Relaxed structures: KNaZn3O4

Biaxial strain was applied to KNaZn3O4 in the (001) plane. Positive strain is tensile. Indices refer to the conventional cell of the ordered crystal (Cm). The atoms and the rest of the lattice relaxed, so that the only stress is the imposed one.

KNaZn3O4 (Cm), relaxed in PBEsol (VASP):
{"group": "Cm", "cell": {"a": 11.826, "b": 3.365, "c": 8.361, "beta": 133.42}, "sites": [["K", "2a", 0.0003, 0, 0.9991], ["Na", "2a", 0.1259, 0.5, 0.457], ["O", "2a", 0.0977, 0.5, 0.8105], ["O", "2a", 0.274, 0, 0.6816], ["O", "2a", 0.2829, 0.5, 0.3753], ["O", "2a", 0.3775, 0, 0.1438], ["Zn", "2a", 0.191, 0, 0.8108], ["Zn", "2a", 0.3088, 0.5, 0.1731], ["Zn", "2a", 0.3671, 0, 0.5571]]}

KNaZn3O4 (Cm), +0.75% biaxial strain in the (001) plane, relaxed in r2SCAN (VASP):
{"group": "Cm", "cell": {"a": 11.915, "b": 3.396, "c": 8.349, "beta": 134.1}, "sites": [["K", "2a", 0.003, 0, 0.0046], ["Na", "2a", 0.128, 0.5, 0.458], ["O", "2a", 0.0982, 0.5, 0.8069], ["O", "2a", 0.2738, 0, 0.6808], ["O", "2a", 0.2804, 0.5, 0.3731], ["O", "2a", 0.3769, 0, 0.1469], ["Zn", "2a", 0.1907, 0, 0.8091], ["Zn", "2a", 0.3082, 0.5, 0.1726], ["Zn", "2a", 0.3661, 0, 0.5561]]}

KNaZn3O4 (Cm), +0.75% biaxial strain in the (001) plane, relaxed in PBEsol (VASP):
{"group": "Cm", "cell": {"a": 11.915, "b": 3.39, "c": 8.355, "beta": 133.98}, "sites": [["K", "2a", 0.0014, 0, 0.0014], ["Na", "2a", 0.1272, 0.5, 0.4588], ["O", "2a", 0.0981, 0.5, 0.8062], ["O", "2a", 0.276, 0, 0.6835], ["O", "2a", 0.2806, 0.5, 0.3735], ["O", "2a", 0.3764, 0, 0.1463], ["Zn", "2a", 0.1914, 0, 0.81], ["Zn", "2a", 0.3079, 0.5, 0.1728], ["Zn", "2a", 0.3663, 0, 0.5558]]}

KNaZn3O4 (Cm), +1.5% biaxial strain in the (001) plane, relaxed in r2SCAN (VASP):
{"group": "Cm", "cell": {"a": 11.888, "b": 3.421, "c": 8.341, "beta": 134.0}, "sites": [["K", "2a", 0.0034, 0, 0.0009], ["Na", "2a", 0.1291, 0.5, 0.799], ["O", "2a", 0.0985, 0.5, 0.3935], ["O", "2a", 0.2752, 0, 0.8682], ["O", "2a", 0.279, 0.5, 0.1859], ["O", "2a", 0.3759, 0, 0.6027], ["Zn", "2a", 0.1908, 0, 0.5731], ["Zn", "2a", 0.3077, 0.5, 0.443], ["Zn", "2a", 0.3656, 0, 0.1759]]}

KNaZn3O4 (Cm), +1.5% biaxial strain in the (001) plane, relaxed in PBEsol (VASP):
{"group": "Cm", "cell": {"a": 11.913, "b": 3.415, "c": 8.351, "beta": 134.07}, "sites": [["K", "2a", 0.0024, 0, 0.0014], ["Na", "2a", 0.1283, 0.5, 0.7963], ["O", "2a", 0.0985, 0.5, 0.3947], ["O", "2a", 0.2777, 0, 0.8703], ["O", "2a", 0.2787, 0.5, 0.1853], ["O", "2a", 0.3752, 0, 0.6018], ["Zn", "2a", 0.1917, 0, 0.5743], ["Zn", "2a", 0.307, 0.5, 0.4416], ["Zn", "2a", 0.3657, 0, 0.1766]]}

KNaZn3O4 (Cm), +2.25% biaxial strain in the (001) plane, relaxed in r2SCAN (VASP):
{"group": "Cm", "cell": {"a": 11.779, "b": 3.447, "c": 8.338, "beta": 133.54}, "sites": [["K", "2a", 0.0041, 0, 0.0007], ["Na", "2a", 0.1299, 0.5, 0.7996], ["O", "2a", 0.0989, 0.5, 0.3979], ["O", "2a", 0.2764, 0, 0.8697], ["O", "2a", 0.2774, 0.5, 0.1838], ["O", "2a", 0.3748, 0, 0.5981], ["Zn", "2a", 0.1915, 0, 0.5749], ["Zn", "2a", 0.3068, 0.5, 0.4416], ["Zn", "2a", 0.3652, 0, 0.1759]]}

KNaZn3O4 (Cm), +2.25% biaxial strain in the (001) plane, relaxed in PBEsol (VASP):
{"group": "Cm", "cell": {"a": 11.798, "b": 3.44, "c": 8.349, "beta": 133.61}, "sites": [["K", "2a", 0.0032, 0, 0.0013], ["Na", "2a", 0.1293, 0.5, 0.797], ["O", "2a", 0.0989, 0.5, 0.3993], ["O", "2a", 0.2771, 0.5, 0.1832], ["O", "2a", 0.2792, 0, 0.872], ["O", "2a", 0.3739, 0, 0.5969], ["Zn", "2a", 0.1922, 0, 0.5759], ["Zn", "2a", 0.3061, 0.5, 0.44], ["Zn", "2a", 0.3653, 0, 0.1766]]}

KNaZn3O4 (Cm), +2.25% biaxial strain in the (001) plane, other dimensions held, relaxed in r2SCAN (VASP):
{"group": "Cm", "cell": {"a": 12.093, "b": 3.447, "c": 8.449, "beta": 134.16}, "sites": [["K", "2a", 0.4992, 0.5, 0.0005], ["Na", "2a", 0.3719, 0, 0.5422], ["O", "2a", 0.1263, 0.5, 0.8531], ["O", "2a", 0.2166, 0, 0.6232], ["O", "2a", 0.2268, 0.5, 0.32], ["O", "2a", 0.4013, 0, 0.1955], ["Zn", "2a", 0.1334, 0.5, 0.4427], ["Zn", "2a", 0.1913, 0, 0.8254], ["Zn", "2a", 0.308, 0.5, 0.1891]]}

KNaZn3O4 (Cm), +2.25% biaxial strain in the (001) plane, other dimensions held, relaxed in PBEsol (VASP):
{"group": "Cm", "cell": {"a": 12.093, "b": 3.44, "c": 8.45, "beta": 134.07}, "sites": [["K", "2a", 0.0012, 0, 0.0034], ["Na", "2a", 0.3726, 0, 0.5413], ["O", "2a", 0.1271, 0.5, 0.8538], ["O", "2a", 0.2157, 0, 0.622], ["O", "2a", 0.2243, 0.5, 0.317], ["O", "2a", 0.4009, 0, 0.196], ["Zn", "2a", 0.1327, 0.5, 0.4426], ["Zn", "2a", 0.1931, 0, 0.8271], ["Zn", "2a", 0.3072, 0.5, 0.1886]]}
